Relaxed crystal structures

Li7Mn7Ni6Ge7 (R3), relaxed in r2SCAN:
{"group": "R3", "cell": {"a": 10.844, "c": 10.044}, "sites": [["Ni", "9b", 0.1454, 0.4296, 0], ["Ni", "9b", 0.859, 0.5756, 0.005], ["Mn", "3a", 0, 0, 0.2288], ["Mn", "9b", 0.1465, 0.4299, 0.2506], ["Mn", "9b", 0.8386, 0.5476, 0.2618], ["Li", "3a", 0, 0, 0.4885], ["Li", "9b", 0.1377, 0.4228, 0.4982], ["Li", "9b", 0.8745, 0.5776, 0.5106], ["Ge", "3a", 0, 0, 0.7471], ["Ge", "9b", 0.1404, 0.4307, 0.7523], ["Ge", "9b", 0.8561, 0.5719, 0.7535]]}

LiMnPtGe (F-43m), relaxed in r2SCAN:
{"group": "F-43m", "cell": {"a": 6.099}, "sites": [["Ge", "4a", 0, 0, 0], ["Mn", "4b", 0.5, 0.5, 0.5], ["Pt", "4c", 0.25, 0.25, 0.25], ["Li", "4d", 0.75, 0.75, 0.75]]}

Li10Mn8Ni9Ge9 (I-4m2), relaxed in r2SCAN:
{"group": "I-4m2", "cell": {"a": 12.371, "c": 5.862}, "sites": [["Li", "2a", 0, 0, 0], ["Li", "8g", 0.3339, 0.3339, 0], ["Li", "8i", 0.3404, 0, 0.0119], ["Ge", "2b", 0, 0, 0.5], ["Ge", "8g", 0.1668, 0.1668, 0], ["Ge", "8i", 0.3354, 0, 0.4958], ["Ni", "2c", 0, 0.5, 0.25], ["Ni", "8i", 0.1691, 0, 0.7524], ["Ni", "8h", 0.3299, 0.8299, 0.25], ["Li", "2d", 0, 0.5, 0.75], ["Mn", "8i", 0.1685, 0, 0.2489], ["Mn", "8h", 0.1652, 0.6652, 0.25]]}

Li10Mn8Ni9Ge9 (Imm2), relaxed in r2SCAN:
{"group": "Imm2", "cell": {"a": 4.109, "b": 12.34, "c": 17.435}, "sites": [["Li", "2a", 0, 0, 0], ["Mn", "2a", 0, 0, 0.3301], ["Mn", "2a", 0, 0, 0.6644], ["Mn", "4d", 0, 0.3321, -0.0033], ["Mn", "4d", 0, 0.3319, 0.3317], ["Mn", "4d", 0, 0.3356, 0.6637], ["Ge", "2a", 0, 0, 0.1632], ["Ge", "2a", 0, 0, 0.4977], ["Ge", "2a", 0, 0, 0.8296], ["Ge", "4d", 0, 0.3345, 0.1646], ["Ge", "4d", 0, 0.3321, 0.4974], ["Ge", "4d", 0, 0.3319, 0.8316], ["Ni", "2b", 0, 0.5, 0.0805], ["Ni", "2b", 0, 0.5, 0.4112], ["Ni", "2b", 0, 0.5, 0.7484], ["Ni", "4d", 0, 0.1704, 0.0824], ["Ni", "4d", 0, 0.1649, 0.414], ["Ni", "4d", 0, 0.1672, 0.7472], ["Li", "2b", 0, 0.5, 0.2483], ["Li", "2b", 0, 0.5, 0.575], ["Li", "2b", 0, 0.5, 0.914], ["Li", "4d", 0, 0.1665, 0.247], ["Li", "4d", 0, 0.1671, 0.5811], ["Li", "4d", 0, 0.1589, 0.9175]]}
